Relaxed structures: Fm-3m NdS(100) on Fm-3m TaN(100)

5 cells of NdS(100) on 8 of TaN(100), with [031] along [001]; the film is strained by −3.2% and −3.2% in the plane and +0.6% along its normal. The learned potential PET-MAD placed the film on the substrate, for up to three pairs of terminations. DFT then relaxed up to 6 Å on each side of the interface, with the rest of the substrate held and the rest of the film rigid, and the same atoms of each slab alone.

The interface (48 N, 25 Nd, 25 S and 48 Ta atoms), relaxed in r2SCAN+rVV10:
146
Lattice="6.2063 6.2063 0 -6.2063 6.2063 0 0 0 40.32" pbc="T T F"
N -0.277 3.003 6.885
N 2.826 3.003 6.885
N -3.381 6.106 6.885
N -0.277 6.106 6.885
N 2.826 6.106 6.885
N 5.929 6.106 6.885
N -0.277 9.209 6.885
N 2.826 9.209 6.885
Ta 1.272 1.448 7.246
Ta -1.831 4.551 7.246
Ta 1.272 4.551 7.246
Ta 4.376 4.551 7.246
Ta -1.831 7.654 7.246
Ta 1.272 7.654 7.246
Ta 4.376 7.654 7.246
Ta 1.272 10.757 7.246
Ta -0.238 3.025 9.172
Ta 2.865 3.025 9.172
Ta -3.341 6.128 9.172
Ta -0.238 6.128 9.172
Ta 2.865 6.128 9.172
Ta 5.969 6.128 9.172
Ta -0.238 9.231 9.172
Ta 2.865 9.231 9.172
N 1.314 1.476 9.423
N -1.789 4.58 9.423
N 1.314 4.58 9.423
N 4.418 4.579 9.423
N -1.789 7.683 9.423
N 1.314 7.683 9.423
N 4.418 7.683 9.423
N 1.314 10.786 9.423
N -0.301 3.011 11.427
N 2.802 3.011 11.427
N -3.404 6.114 11.427
N -0.301 6.114 11.427
N 2.802 6.114 11.427
N 5.905 6.114 11.427
N -0.301 9.217 11.427
N 2.802 9.217 11.427
Ta 1.259 1.462 11.638
Ta -1.844 4.565 11.638
Ta 1.259 4.565 11.638
Ta 4.362 4.565 11.638
Ta -1.844 7.668 11.638
Ta 1.259 7.668 11.638
Ta 4.362 7.668 11.638
Ta 1.259 10.771 11.638
Ta -0.056 3.063 13.609
Ta -0.01 6.103 13.599
Ta 3.043 6.15 13.615
Ta -3.168 6.186 13.609
Ta -3.115 9.228 13.597
Ta 3.103 9.207 13.589
Ta -0.084 9.273 13.614
Ta -0.004 12.325 13.598
N 1.481 7.712 13.845
N 1.492 1.509 13.908
N -1.619 4.611 13.857
N 1.521 4.564 13.929
N 4.59 4.614 13.919
N -1.577 7.677 13.918
N 4.64 7.66 13.862
N 1.536 10.768 13.855
N 3.037 9.21 15.83
N -0.101 2.996 15.864
N -0.051 6.115 15.878
N -3.156 6.168 15.858
N 2.932 6.154 15.874
N -3.154 9.221 15.898
N -0.139 9.323 15.864
N -0.06 12.326 15.876
Ta -1.643 4.607 16.065
Ta 4.564 7.625 16.061
Ta 1.395 7.743 16.057
Ta 1.48 10.771 16.055
Ta 1.483 1.517 16.151
Ta 1.493 4.525 16.155
Ta 4.501 4.616 16.168
Ta -1.614 7.703 16.158
Ta 3.091 9.275 17.931
Ta -0.079 3.201 18.007
Ta -3.338 6.094 17.997
Ta -0.112 6.138 18.044
Ta 6.111 6.144 18.039
Ta 3.181 6.17 18.037
Ta 0.003 9.09 18.029
Ta 3.015 3.04 18.169
N 1.572 7.63 18.249
N -1.555 1.572 18.293
N -1.695 4.649 18.34
N 1.432 10.72 18.297
N 1.382 1.532 18.464
N 1.518 4.694 18.469
N -1.698 7.617 18.453
N -1.539 10.728 18.458
Nd 0.45 1.68 20.985
S 2.934 3.014 20.961
Nd 1.585 5.478 21.013
Nd -1.931 6.747 20.961
S 4.058 6.754 21.04
S 0.453 8.084 21.03
Nd -0.812 10.573 20.979
S -0.807 4.168 21.115
S -4.434 5.502 21.1
Nd 2.91 9.239 21.312
S 0.439 1.782 23.942
Nd 2.924 3.029 23.903
Nd -4.515 5.521 23.945
Nd 4.152 6.743 23.93
S -2.038 6.751 23.933
Nd 0.434 8.003 23.92
S -0.799 10.478 23.942
Nd -0.789 4.256 23.954
S 1.679 5.513 23.953
S 2.926 9.233 24.065
Nd 0.44 1.793 26.857
S 2.923 3.035 26.857
S -0.801 4.276 26.857
S -4.525 5.517 26.857
Nd 1.681 5.517 26.857
Nd -2.042 6.758 26.857
S 4.164 6.758 26.857
S 0.44 8 26.857
Nd 2.923 9.241 26.857
Nd -0.801 10.482 26.857
S 0.44 1.801 29.814
Nd 2.923 3.041 29.836
Nd -0.801 4.282 29.836
Nd -4.525 5.524 29.836
S 1.681 5.524 29.814
S -2.043 6.766 29.814
Nd 4.164 6.765 29.836
Nd 0.44 8.006 29.836
S 2.922 9.248 29.814
S -0.801 10.489 29.814
Nd 0.442 1.803 32.671
Nd 1.683 5.527 32.671
Nd -2.04 6.768 32.671
Nd 2.925 9.251 32.671
Nd -0.799 10.492 32.671
S 2.925 3.045 32.995
S -0.799 4.286 32.995
S -4.522 5.527 32.995
S 4.166 6.768 32.995
S 0.443 8.009 32.995

The strained slab of Fm-3m NdS(100) alone (25 Nd and 25 S atoms), relaxed in r2SCAN+rVV10:
50
Lattice="6.2063 6.2063 0 -6.2063 6.2063 0 0 0 25.6" pbc="T T F"
S 2.888 3.051 6.86
S -0.836 4.292 6.86
S -4.559 5.533 6.861
S 4.13 6.775 6.86
S 0.406 8.016 6.86
Nd 0.406 1.81 7.19
Nd 1.647 5.534 7.19
Nd -2.077 6.775 7.189
Nd 2.888 9.257 7.19
Nd -0.836 10.499 7.19
Nd 2.889 3.049 9.858
Nd -0.835 4.29 9.858
Nd -4.559 5.532 9.858
Nd 4.13 6.773 9.858
Nd 0.406 8.014 9.858
S 0.406 1.808 9.961
S 1.648 5.532 9.961
S -2.076 6.773 9.961
S 2.889 9.255 9.961
S -0.835 10.497 9.961
Nd 0.408 1.805 12.803
S 2.89 3.046 12.803
S -0.834 4.287 12.803
S -4.558 5.529 12.803
Nd 1.649 5.529 12.803
Nd -2.075 6.77 12.803
S 4.131 6.77 12.803
S 0.408 8.011 12.803
Nd 2.89 9.252 12.803
Nd -0.834 10.494 12.803
S 0.407 1.812 15.76
Nd 2.89 3.053 15.782
Nd -0.834 4.294 15.782
Nd -4.557 5.535 15.782
S 1.648 5.536 15.76
S -2.075 6.777 15.76
Nd 4.131 6.777 15.782
Nd 0.408 8.018 15.782
S 2.89 9.26 15.76
S -0.834 10.501 15.76
Nd 0.409 1.815 18.617
Nd 1.651 5.538 18.617
Nd -2.073 6.78 18.617
Nd 2.892 9.262 18.617
Nd -0.832 10.504 18.617
S 2.892 3.056 18.941
S -0.831 4.297 18.941
S -4.555 5.539 18.941
S 4.134 6.78 18.941
S 0.41 8.021 18.941
